Relaxed surfaces of Al2SiO5 (Pnma)

Miller indices refer to the conventional cell with roughly a = 7.7 Å, b = 5.8 Å, c = 7.5 Å. A slab's termination, or an adsorbate's site, needn't be the most stable one. Unless it was free, the lattice is the bulk crystal's, which may come from another functional.

A (100) slab (16 Al, 40 O and 8 Si atoms), relaxed in r2SCAN:
64
Lattice="5.7664 0 0 0 7.4996 0 0 0 29.6986" pbc="T T F"
O 0.076 4.762 6.966
O 2.807 4.762 6.966
Si 1.442 4.93 7.774
Al 4.325 4.879 7.773
O 1.442 6.521 8.393
O 4.325 6.547 8.51
O 4.325 3.743 9.114
O 1.442 4.035 9.121
Al 0.02 7.427 9.178
Al 2.864 7.427 9.178
O 1.442 1.119 9.471
O 4.325 1.124 9.629
Al 1.442 2.734 10.189
Si 4.325 2.661 10.243
O 0.079 6.587 10.857
O 2.804 6.587 10.857
O 2.96 2.763 11.181
O 5.689 2.763 11.181
Si 1.442 6.312 11.754
Al 4.325 6.381 11.8
O 1.442 4.751 12.211
O 4.325 4.755 12.393
Al 0 3.673 12.889
Al 2.883 3.673 12.889
O 4.325 0.093 12.991
O 1.442 7.251 13.019
O 1.442 2.619 13.43
O 4.325 2.64 13.614
Al 1.442 1.032 14.16
Si 4.325 1.111 14.2
O 0.08 4.665 14.597
O 2.803 4.665 14.597
O 2.964 0.915 15.102
O 5.686 0.915 15.102
Al 4.325 4.782 15.539
Si 1.442 4.861 15.498
O 1.442 6.39 16.085
O 4.325 6.369 16.268
O 4.325 3.501 16.679
O 1.442 3.843 16.707
Al 0 7.423 16.809
Al 2.883 7.423 16.809
O 1.442 1.005 17.305
O 4.325 1.001 17.488
Al 1.442 2.631 17.899
Si 4.325 2.563 17.944
O 0.077 6.512 18.517
O 2.806 6.512 18.517
O 2.962 2.837 18.841
O 5.687 2.837 18.841
Si 1.442 6.411 19.455
Al 4.325 6.484 19.51
O 1.442 4.874 20.07
O 4.325 4.869 20.228
Al 2.903 3.677 20.521
Al 5.747 3.677 20.521
O 4.325 0.286 20.577
O 1.442 7.493 20.585
O 1.442 2.797 21.189
O 4.325 2.771 21.306
Al 1.442 1.13 21.925
Si 4.325 1.18 21.924
O 2.96 1.012 22.732
O 5.69 1.012 22.732

A (001) slab (16 Al, 40 O and 8 Si atoms), relaxed in r2SCAN:
64
Lattice="5.7664 0 0 0 7.6797 0 0 0 27.4727" pbc="T T F"
O 1.442 3.119 6.787
O 4.325 2.797 7.067
O 2.965 5.396 7.099
O 5.685 5.396 7.099
Al 0.017 3.447 7.585
Al 2.867 3.447 7.585
Al 1.442 6.007 7.786
Si 4.325 5.897 7.871
O 4.325 7.433 8.203
O 1.442 7.623 8.33
O 0.102 2.152 9.022
O 2.782 2.152 9.022
Al 4.325 1.229 9.113
O 1.442 4.818 9.125
O 4.325 4.803 9.117
Si 1.442 1.24 9.261
Si 1.442 5.186 10.711
O 4.325 0.645 10.801
O 1.442 0.79 10.829
Al 4.325 5.211 10.829
O 0.097 6.097 11.011
O 2.787 6.097 11.011
O 1.442 3.879 11.589
Al 2.885 0.143 11.892
Al 5.765 0.143 11.892
O 4.325 3.926 11.936
O 2.963 1.843 12.81
O 5.686 1.843 12.81
Al 1.442 2.783 12.903
Si 4.325 2.742 12.981
O 4.325 7.147 12.958
O 1.442 7.344 12.989
O 4.325 3.307 14.515
O 1.442 3.505 14.484
Si 4.325 6.582 14.491
Al 1.442 6.623 14.57
O 2.963 5.683 14.662
O 5.686 5.683 14.662
O 4.325 0.086 15.537
Al 2.885 3.983 15.581
Al 5.765 3.983 15.581
O 1.442 0.04 15.884
O 0.097 2.257 16.461
O 2.787 2.257 16.461
Al 4.325 1.371 16.643
O 1.442 4.63 16.643
O 4.325 4.485 16.672
Si 1.442 1.347 16.762
Si 1.442 5.08 18.211
O 1.442 0.978 18.347
O 4.325 0.963 18.356
Al 4.325 5.069 18.359
O 0.102 5.992 18.451
O 2.782 5.992 18.451
O 1.442 3.783 19.143
O 4.325 3.593 19.27
Si 4.325 2.057 19.601
Al 1.442 2.167 19.687
Al 0.017 7.287 19.888
Al 2.867 7.287 19.888
O 2.965 1.556 20.373
O 5.685 1.556 20.373
O 4.325 6.637 20.405
O 1.442 6.959 20.686

A (110) slab (24 Al, 60 O and 12 Si atoms), relaxed in r2SCAN:
96
Lattice="7.4996 0 0 0 9.6036 0 0 0 29.1816" pbc="T T F"
O 4.616 1.013 7.533
O 3.021 3.743 7.498
Al 4.417 2.778 7.739
O 6.011 3.379 7.816
O 2.798 6.388 7.998
O 0.685 4.63 8.396
Si 2.315 4.889 8.393
Al 7.248 2.912 8.979
Si 4.931 0.806 9.09
Al 3.847 7.272 9.064
Al 6.78 5.562 9.293
O 6.444 1.224 9.553
O 5.092 6.153 9.562
O 4.613 8.877 9.648
O 3.986 2.045 9.657
O 0.266 6.788 9.933
O 2.834 4.536 9.991
O 1.077 2.288 10.092
O 6.597 4.056 10.192
O 1.179 9.24 10.272
Al 2.678 2.827 10.547
O 2.836 7.171 10.54
Si 1.263 7.735 10.728
Al 0.118 0.878 11.009
Al 3.796 5.682 11.203
Al 4.868 8.723 11.528
Si 6.376 3.933 11.767
O 4.798 4.304 11.935
O 6.464 9.282 11.937
O 3.643 0.139 12.146
O 6.648 2.382 12.18
O 4.798 7.038 12.176
O 2.828 2.607 12.347
O 1.003 7.534 12.366
O 7.293 4.981 12.496
O 2.693 5.284 12.625
O 1.083 0.672 12.711
Si 2.643 1.081 12.945
Al 1.121 5.9 13.052
Al 0.045 8.847 13.421
Al 3.75 3.986 13.45
Si 4.947 6.959 13.821
Al 6.478 2.174 13.939
O 6.47 7.433 14.188
O 4.847 2.722 14.277
O 4.754 5.418 14.357
O 3.91 7.961 14.465
O 6.625 0.523 14.602
O 2.875 0.98 14.579
O 0.16 3.146 14.717
O 1.004 5.688 14.825
O 1.097 8.385 14.905
O 2.72 3.674 14.994
Al 2.728 8.933 15.242
Si 1.197 4.148 15.361
Al 0 7.121 15.731
Al 3.795 2.26 15.76
Al 4.871 5.207 16.13
Si 6.392 0.422 16.237
O 4.833 0.831 16.471
O 6.443 5.823 16.557
O 3.544 6.126 16.686
O 4.753 3.573 16.816
O 6.578 8.5 16.835
O 7.393 1.364 17.036
O 1.048 4.069 17.006
O 2.898 8.725 17.001
O 2.714 1.824 17.245
O 1.048 6.803 17.246
Si 2.626 7.174 17.414
Al 1.118 2.384 17.653
Al 0.046 5.425 17.978
Al 3.868 0.625 18.173
Si 5.013 3.371 18.453
O 6.585 3.936 18.642
Al 6.427 8.28 18.635
O 4.929 1.867 18.91
O 2.848 7.051 18.989
O 4.827 8.819 19.09
O 4.016 4.319 19.248
O 6.584 6.571 19.191
O 0.863 2.23 19.533
O 0.237 9.062 19.525
O 2.695 0.279 19.628
O 1.342 4.954 19.62
Al 3.03 5.545 19.889
Si 1.181 0.697 20.092
Al 0.097 3.835 20.118
Al 3.499 8.195 20.203
Si 6.065 6.218 20.789
O 4.435 6.477 20.786
O 6.548 4.719 21.184
O 2.261 7.728 21.365
Al 0.667 8.328 21.442
O 0.866 0.49 21.648
O 6.771 7.364 21.683

A (011) slab (24 Al, 60 O and 12 Si atoms), relaxed in r2SCAN with the first 32 atoms held:
96
Lattice="7.6797 0 0 0 9.4602 0 0 0 27.0254" pbc="T T F"
O 1.71 0.024 11.531
O 2.13 4.755 11.531
O 3.329 2.328 11.682
Al 6.491 2.331 11.68
O 0.511 7.058 11.682
Al 5.029 7.061 11.68
Al 3.84 4.057 12.171
Al 0 8.787 12.171
Al 2.651 1.053 12.662
O 7.169 1.056 12.66
Al 1.189 5.783 12.662
O 4.35 5.786 12.66
O 5.55 3.36 12.811
O 5.969 8.09 12.811
O 3.826 0.068 13.42
O 0.014 4.798 13.42
O 1.71 1.882 13.947
O 2.13 6.612 13.947
Si 6.453 4.023 14.016
O 3.142 4.104 13.954
O 0.698 8.834 13.954
Si 5.066 8.753 14.016
Al 0 1.084 14.457
Al 3.84 5.815 14.457
Si 2.613 2.876 14.898
Si 1.226 7.606 14.898
O 5.969 0.287 14.967
O 6.982 2.795 14.96
O 5.55 5.017 14.967
O 4.538 7.525 14.96
O 3.853 2.101 15.494
O 7.666 6.831 15.494
O 2.311 1.286 6.975
O 1.529 6.016 6.975
O 0.159 3.514 7.162
O 3.681 8.244 7.162
Al 3.726 0.595 7.694
Al 0.114 5.325 7.694
Al 1.285 2.296 7.847
Al 2.554 7.026 7.847
Al 6.288 2.859 7.882
Al 5.231 7.589 7.882
O 4.66 2.204 8.054
O 6.86 6.934 8.054
O 6.054 4.535 8.327
O 5.465 9.265 8.327
O 7.387 1.501 8.52
O 4.132 6.231 8.52
O 2.116 3.111 9.276
O 1.724 7.841 9.276
Si 6.422 0.506 9.42
O 3.136 0.625 9.44
Si 5.098 5.236 9.42
O 0.704 5.355 9.44
Al 3.807 2.308 9.905
Al 0.033 7.038 9.905
Si 1.241 4.073 10.326
O 4.418 4.072 10.297
Si 2.599 8.803 10.326
O 7.101 8.802 10.297
O 5.564 1.515 10.387
O 5.956 6.245 10.387
O 7.641 3.248 10.769
O 3.878 7.978 10.769
O 1.743 3.551 16.089
O 2.096 8.281 16.089
O 0.552 1.095 16.222
O 3.288 5.825 16.222
Al 5.031 1.132 16.305
Al 6.488 5.862 16.305
Al 0.005 2.79 16.781
Al 3.835 7.52 16.781
O 7.208 4.527 17.127
O 4.311 9.257 17.127
Al 2.682 4.565 17.313
Al 1.158 9.295 17.313
O 5.996 2.137 17.372
O 5.524 6.867 17.372
O 3.916 3.666 18.062
O 7.603 8.396 18.062
O 0.851 2.874 18.451
O 2.988 7.604 18.451
O 2.135 0.597 18.626
O 1.704 5.327 18.626
Si 5.118 2.787 18.72
Si 6.401 7.517 18.72
Al 7.51 4.589 18.926
Al 4.01 9.319 18.926
O 4.403 1.507 19.369
Si 1.812 1.992 19.427
O 7.116 6.237 19.369
Si 2.028 6.722 19.427
O 6.188 3.622 19.537
O 5.331 8.352 19.537
O 1.986 2.385 20.878
O 1.854 7.116 20.878

A (121) slab (40 Al, 100 O and 20 Si atoms), relaxed in r2SCAN with the first 50 atoms held:
160
Lattice="10.7341 0 0 -0.2546 12.1823 0 0 0 26.3695" pbc="T T F"
O 7.122 9.766 10.964
O 5.474 11.959 11.329
Si 8.06 5.659 11.441
O 0.384 5.767 11.383
Al 2.596 11.825 11.4
O 5.932 2.408 11.458
O 0.437 8.577 11.602
O 0.988 11.23 11.72
O 6.6 5.009 11.79
O 9.374 10.636 12.039
O 4.252 4.415 12.109
O 4.802 7.067 12.227
O 10.297 1.054 12.372
Al 2.643 3.819 12.429
O 4.856 9.877 12.447
Si 7.914 9.985 12.389
O 10.5 3.686 12.501
O 8.852 5.878 12.866
O 3.357 12.047 13.011
O 8.226 2.531 13.121
O 8.118 8.605 13.13
O 2.616 2.312 13.239
Si 9.796 2.384 13.2
Al 6.517 2.471 13.154
Al 0 5.459 13.185
Al 5.367 5.459 13.185
O 2.508 8.387 13.248
Al 4.218 8.446 13.216
Si 0.938 8.534 13.169
Al -0.127 11.55 13.185
Al 5.24 11.55 13.185
O 7.122 11.053 13.359
O 1.882 5.04 13.503
O 5.879 1.041 13.922
Al 8.091 7.099 13.94
O 0.234 7.232 13.868
Si 2.82 0.933 13.98
O 0.437 9.864 13.997
O 5.932 3.851 14.142
O 1.36 0.282 14.33
O 6.482 6.503 14.26
O 4.135 5.909 14.579
O 9.492 11.871 14.649
O 10.297 2.341 14.767
Si 2.674 5.259 14.929
O 4.802 8.51 14.912
O 10.35 5.151 14.987
O 5.006 11.142 15.041
Al 7.883 11.275 14.969
O 3.612 1.152 15.406
O 5.037 4.294 7.125
O 4.3 1.598 7.222
O 9.523 7.738 7.153
O 5.174 7.28 7.302
O 10.277 10.385 7.314
O -0.003 0.926 7.434
Al 2.782 1.029 7.63
Si 8.123 7.208 7.622
O 2.709 5.77 7.688
O 9.137 3.218 7.794
O 7.836 5.711 7.832
Al 4.541 5.766 7.774
O 8.125 11.856 7.754
Si 9.749 11.757 7.934
O 3.424 9.244 7.976
O 2.25 11.611 8.007
Al 5.165 2.881 8.079
Al 10.629 2.504 8.241
Al 5.09 8.725 8.218
Al 10.487 8.892 8.193
O 7.247 8.356 8.318
Al 6.566 11.836 8.347
O 1.861 2.35 8.42
Si 1.34 5.792 8.382
Al 8.086 4.189 8.707
O 0.493 4.544 8.827
Si 2.574 10.274 8.819
O 5.7 10.425 8.789
O 0.645 7.158 8.869
O 6.059 1.049 9.046
O 6.512 3.614 9.215
O 1.13 9.641 9.299
O 4.096 3.182 9.582
O 10.021 11.741 9.634
O 4.857 5.764 9.734
O 9.506 9.084 9.684
Si 2.632 2.557 9.875
O 10.399 2.389 10.023
O 4.996 8.398 10.036
Al 7.881 8.562 9.959
O 3.359 10.648 10.273
O 8.856 4.637 10.396
O 2.806 1.117 10.515
O 2.736 7.053 10.542
Si 6.448 1.09 10.633
Al 5.383 4.11 10.605
Si 4.33 7.019 10.636
Al -0.108 10.211 10.635
O 8.017 0.838 10.699
Al 9.733 0.908 10.671
Al -0.041 4.101 10.66
O 7.85 7.027 10.677
Al 1.038 7.225 10.656
Al 5.189 10.184 10.652
O 1.858 3.605 10.855
O 8.876 7.313 15.514
Al 0.108 0.706 15.734
Al 5.545 0.734 15.718
Al 9.696 3.693 15.714
O 2.884 3.891 15.693
Si 6.405 3.899 15.734
Al 0.041 6.817 15.71
Si 4.286 9.828 15.736
Al 1.001 10.01 15.698
O 2.717 10.08 15.67
O 7.998 3.865 15.828
Al 5.352 6.808 15.765
O 7.928 9.801 15.854
O 1.878 6.281 15.974
O 7.375 0.27 16.096
O 5.738 2.52 16.333
O 0.335 8.529 16.347
Al 2.853 2.356 16.411
Si 8.103 8.361 16.495
O 5.878 5.154 16.636
O 1.228 1.834 16.685
O 0.459 11.359 16.735
O 6.638 7.736 16.787
O 9.604 1.277 17.071
O 4.222 7.304 17.154
O 4.676 9.869 17.323
O 10.089 3.76 17.5
O 10.241 6.374 17.543
O 5.035 0.493 17.581
Si 8.16 0.644 17.55
Al 2.648 6.729 17.662
O 8.873 8.568 17.95
Si 9.395 5.126 17.988
Al 3.914 11.264 18.023
O 3.487 2.562 18.051
Al 0.105 8.414 18.129
Al 0.248 2.026 18.176
Al 5.645 2.193 18.151
Al 5.569 8.037 18.291
O 7.31 1.674 18.393
Si 0.73 11.343 18.435
O 8.229 11.489 18.362
O 2.898 5.207 18.537
Al 6.194 5.152 18.596
O 1.597 7.7 18.576
O 2.354 11.244 18.615
Si 2.611 3.71 18.747
O 8.025 5.148 18.681
Al 7.952 9.889 18.74
O 0.003 9.992 18.935
O 0.457 0.533 19.055
O 5.56 3.638 19.068
O 6.434 9.32 19.147
O 1.212 3.18 19.216
O 5.697 6.624 19.244

A (211) slab (32 Al, 80 O and 16 Si atoms), relaxed in r2SCAN with the first 60 atoms held:
128
Lattice="9.4602 0 0 -2.4305 11.9401 0 0 0 27.6456" pbc="T T F"
O 2.926 3.845 11.218
Al -0.031 6.8 11.2
O 1.243 5.613 11.311
Si 4.154 2.782 11.42
O 6.962 4.694 11.398
O 5.746 10.682 11.419
O 3.49 1.279 11.504
Al 7.192 0.078 11.832
O 8.22 1.549 11.825
O -1.711 9.045 11.865
Al 1.215 3.909 12.076
Al 0 9.879 12.076
O 3.67 6.269 12.327
Al 4.699 7.74 12.319
O 1.711 10.713 12.286
O -1.06 6.539 12.648
Si 7.737 5.035 12.731
O 3.714 9.076 12.732
O 1.187 2.205 12.84
O 4.929 3.123 12.753
O -0.495 3.972 12.934
Al 2.462 1.018 12.951
O -0.798 11.369 13.058
Si 2.938 10.33 13.298
O 3.932 11.639 13.379
Al 8.918 2.159 13.546
O 5.974 7.426 13.469
Al 7.703 8.129 13.546
O -0.028 8.831 13.622
O 2.013 4.619 13.713
Si 3.007 5.927 13.793
O 6.743 4.888 14.034
Al 5.914 3.3 14.14
O 8.871 0.345 14.158
O 3.447 1.194 14.338
O 7.189 2.113 14.251
O 2.231 7.181 14.359
O 7.005 9.719 14.444
Si -1.792 11.222 14.36
O 4.235 5.544 14.805
Al 1.246 8.517 14.772
O 2.275 9.988 14.765
Al 7.161 0.408 15.016
Al 5.945 6.379 15.016
O 7.656 7.213 15.227
O 0.155 2.769 15.267
Al 1.184 4.24 15.26
O 4.885 3.038 15.588
Si 4.222 1.535 15.672
O 0.199 5.576 15.673
O -1.016 11.563 15.693
O 4.702 10.644 15.781
O 5.45 0.472 15.874
Al 5.977 9.457 15.891
O 5.148 7.869 15.998
Si -0.576 6.83 16.239
O 0.418 8.139 16.319
O 2.459 3.926 16.41
Al 4.188 4.628 16.486
Al 2.973 10.598 16.486
O -1.188 7.433 7.281
O -0.507 10.583 7.713
Al -0.388 8.881 7.752
O 5.962 7.419 8.301
O 1.105 8.342 8.403
O 7.019 5.099 8.51
Si 7.438 6.691 8.455
Al -1.171 11.138 9.216
O 7.882 2.116 9.254
Al 4.734 7.28 9.42
O 7.197 9.758 9.412
O 0.509 0.668 9.754
Al 6.378 1.77 9.809
Si 1.853 8.626 9.764
O 2.562 10.057 9.825
Al 6.113 4.694 9.908
O 4.587 5.583 9.94
O -1.176 6.905 9.86
O 2.999 7.393 9.878
O 5.198 2.995 10.088
Si -0.316 1.911 10.312
O 0.076 10.914 10.5
O 0.449 3.251 10.564
O 5.854 0.396 10.659
Al 1.789 11.405 10.664
Al 2.962 5.645 10.768
O 5.476 8.163 10.803
Si 6.56 9.458 10.824
O 0.865 8.37 11.097
O 5.963 5.281 16.506
O 7.928 1.122 16.739
Si 8.942 2.414 16.731
O 3.253 1.362 16.968
O 2.851 8.748 16.967
Al -0.004 11.742 17.004
O 1.252 10.608 17.118
O 7.085 9.632 17.184
O 8.225 3.682 17.311
O 3.535 6.165 17.279
Si 4.075 7.648 17.273
O 0.821 2.178 17.69
Al 7.123 4.899 17.705
Al 2.568 2.809 17.843
O -1.269 6.448 17.766
Al 1.233 9.002 17.878
O 4.12 3.685 18.181
O 3.727 11.119 18.345
Al 7.126 0.721 18.426
O 4.878 8.17 18.541
O -0.987 11.511 18.462
Si -1.746 10.058 18.568
O 5.749 1.81 18.82
O -0.544 8.863 18.752
Al 0.769 1.113 19.142
O 6.425 4.491 19.224
Al 7.866 7.501 19.17
Si 5.31 3.361 19.304
O 8.553 0.981 19.392
O 1.976 9.267 19.403
O 2.46 1.755 19.468
O 6.749 10.076 19.793
Si 3.033 10.421 19.786
Al 5.504 8.824 20.023
Al 4.155 1.328 20.087
O 6.702 7.512 20.348
O 2.209 11.683 20.441
O 4.607 2.913 20.68
O 4.208 9.795 20.686

A (012) slab (32 Al, 80 O and 16 Si atoms), relaxed in r2SCAN:
128
Lattice="7.6797 0 0 0 13.7568 0 0 0 26.5933" pbc="T T F"
O 2.524 6.023 6.983
O 1.641 12.25 7.031
O 5.214 2.081 7.069
Al 3.89 5.198 7.817
Al 0.073 12.118 7.774
O 7.177 13.74 7.834
O 3.01 3.657 7.886
O 0.125 10.186 7.994
Al 2.31 13.368 8.102
Si 1.73 6.53 8.244
O 4.936 6.663 8.17
Si 5.52 2.733 8.4
O 0.185 6.341 8.522
O 1.834 1.273 8.617
O 5.413 4.377 8.59
O 2.238 8.093 8.586
O 6.058 11.598 8.729
O 3.868 13.16 8.742
Al 6.272 9.876 8.872
Si 2.68 2.603 8.997
Al 1.219 9.387 9.113
Al 7.649 0.741 9.307
O 6.875 2.432 9.316
Al 6.343 5.788 9.264
O 4.673 9.325 9.333
Al 4.017 7.604 9.394
O 2.845 5.904 9.475
Si 5.111 12.635 9.535
O 1.008 12.727 9.512
O 4.209 2.207 9.664
O 7.358 8.836 10.009
O 5.983 0.085 10.225
O 1.784 3.41 10.164
O 2.17 10.497 10.174
O 5.514 7.006 10.474
O 7.198 4.931 10.752
Si 1.338 11.796 10.792
O 4.564 11.761 10.841
Al 7.667 3.127 10.879
Al 2.52 4.846 10.886
O 0.516 1.323 11.03
Al 5.072 1.368 11.028
Al 3.897 9.994 10.958
O 3.194 8.228 11.051
Si 6.414 8.128 11.185
O 0.018 11.241 11.474
O 5.973 2.701 11.81
O 3.867 4.28 11.774
O 5.59 9.413 11.789
O 2.173 12.802 11.784
O 1.75 6.113 11.886
O 4.258 0.547 12.332
Al 1.232 0.483 12.352
Si 2.679 7.384 12.356
O 7.204 7.41 12.38
Al 7.669 5.542 12.479
Al 3.916 12.45 12.49
O 0.688 3.76 12.601
O 3.396 10.63 12.625
Al 6.55 10.676 12.623
Si 5.064 3.759 12.675
O 5.964 5.025 13.225
O 3.927 6.912 13.186
O 1.786 8.413 13.289
O 5.625 12.042 13.304
O 2.124 1.674 13.368
O 0.087 13.544 13.407
Si 1.224 2.939 13.918
O 4.528 2.938 13.992
Al 2.71 9.779 13.97
O 7.236 9.826 13.968
Al 3.829 1.156 14.115
Al 0.076 8.005 14.103
Al 5.072 6.216 14.242
O 3.364 13.046 14.213
Si 6.519 13.072 14.237
O 0.419 6.151 14.261
O 5.59 0.585 14.708
O 0.027 2.419 14.819
O 2.133 3.998 14.783
O 6.013 7.653 14.809
O 1.75 11.042 14.804
O 3.858 9.214 15.119
Si 2.574 12.327 15.408
O 7.034 12.227 15.542
Al 1.232 5.33 15.565
O 4.356 5.376 15.564
Al 0.057 10.461 15.635
Al 6.36 1.852 15.708
Al 3.828 3.572 15.714
O 3.358 1.768 15.841
O 0.724 8.695 15.753
Si 5.177 8.659 15.801
O 1.674 13.449 16.119
O 5.624 3.289 16.43
O 2.143 6.613 16.368
O 6.01 9.959 16.42
O 3.518 11.619 16.584
O 0.369 4.491 16.93
O 6.685 0.794 17.118
O 4.848 7.728 17.081
Si 1.272 7.82 17.058
Al 0.177 12.851 17.199
Al 2.503 0.911 17.329
O 3.035 4.267 17.277
Al 3.809 5.957 17.286
O 0.833 11.13 17.261
Al 5.059 11.068 17.481
Si 6.52 4.096 17.597
Al 2.432 10.579 17.721
O 0.028 7.296 17.852
O 2.218 8.857 17.864
O 1.573 2.321 18.004
O 5.674 5.426 17.977
O 6.077 12.362 18.007
O 4.025 0.358 18.071
Si 1.68 3.965 18.194
Si 5.569 0.169 18.349
O 1.096 0.035 18.423
Al 6.15 7.087 18.492
O 3.965 10.269 18.599
O 6.85 3.042 18.707
Al 0.051 1.501 18.777
O 3.337 6.716 18.759
Al 3.913 8.337 18.819
O 1.374 4.618 19.524
O 6.364 0.675 19.611
O 5.481 8.205 19.562

A (201) slab (24 Al, 60 O and 12 Si atoms), relaxed in r2SCAN:
96
Lattice="5.7664 0 0 0 16.8509 0 0 0 24.3075" pbc="T T F"
O 2.955 5.243 7.159
O 0.054 1.762 7.255
O 2.79 1.781 7.279
Al 2.721 13.453 7.857
Al 4.309 1.419 8.037
O 0.051 11.555 8.011
O 2.738 11.691 8.039
O 1.408 14.435 7.954
Si 1.416 1.595 8.07
O 5.6 4.848 8.344
Al 1.563 5.28 8.305
Si 4.077 5.39 8.321
O 4.263 13.953 8.282
O 1.438 9.412 8.522
O 4.309 16.598 8.53
O 4.279 7.037 8.603
O 1.394 7.063 8.56
O 4.278 9.379 8.636
Al 2.838 8.208 8.828
Al 5.735 8.196 8.833
Si 1.347 11.037 8.761
Al 4.34 11.147 8.807
O 1.408 0.302 9.022
O 1.403 2.798 9.283
Si 4.312 15.232 9.3
Al 1.391 15.5 9.325
O 4.315 2.479 9.517
O 2.996 4.911 9.522
O 2.93 15.079 10.228
O 5.66 15.078 10.237
O 1.436 11.361 10.308
Al 2.869 3.237 10.381
O 4.271 11.635 10.443
Al 5.759 2.991 10.477
O 0.048 8.286 10.696
O 2.782 8.267 10.676
O 1.351 3.91 11.374
O 0.054 1.525 11.605
O 2.768 1.599 11.612
O 4.34 3.785 11.557
Al 4.289 8.005 11.636
Si 1.426 8.099 11.616
Al 1.395 12.011 11.915
Si 4.312 12.053 11.976
O 1.409 13.743 11.997
O 4.319 6.361 12.051
O 4.306 13.669 12.147
Al 2.855 14.937 12.15
Al 5.739 14.941 12.157
O 1.423 16.208 12.161
Si 1.429 0.974 12.331
O 1.435 6.666 12.257
O 4.292 16.134 12.31
Al 4.279 1.016 12.393
Si 4.309 4.927 12.691
Al 1.406 5.022 12.672
O 5.651 11.427 12.696
O 2.937 11.502 12.703
O 1.457 9.242 12.751
O 4.235 9.117 12.934
O 2.931 4.741 13.611
O 5.665 4.76 13.632
Al 2.876 10.036 13.831
O 1.388 1.392 13.864
Al 5.752 9.79 13.927
O 4.319 1.665 13.999
O 0.046 14.799 14.079
O 2.777 14.799 14.07
O 0.113 8.116 14.785
O 1.432 10.548 14.791
O 4.287 10.229 15.025
Al 4.274 14.378 14.983
Si 1.429 14.645 15.007
O 4.292 12.725 15.286
Al 1.456 1.879 15.5
Si 4.23 1.99 15.546
Al 2.852 4.831 15.474
Al 5.721 4.818 15.479
O 1.395 3.648 15.672
O 1.395 5.989 15.704
O 4.277 5.964 15.747
O 4.322 3.614 15.785
O 1.425 13.28 15.777
Si 1.194 7.637 15.986
Al 4.447 7.747 16.002
O 2.717 8.178 15.964
O 1.38 15.924 16.026
Si 4.299 11.432 16.237
O 5.621 1.336 16.268
O 2.934 1.471 16.297
Al 1.426 11.607 16.27
O 4.292 15.442 16.354
Al 5.604 16.425 16.45
O 5.673 11.246 17.028
O 0.072 7.784 17.149
O 2.937 11.264 17.053
